Relaxed crystal structures

RbVMo2O8 (P-3m1), relaxed in r2SCAN+U:
{"group": "P-3m1", "cell": {"a": 5.698, "c": 7.489}, "sites": [["Rb", "1a", 0, 0, 0], ["V", "1b", 0, 0, 0.5], ["Mo", "2d", "1/3", "2/3", 0.2683], ["O", "2d", "1/3", "2/3", 0.0382], ["O", "6i", 0.1621, 0.8379, 0.3433]]}
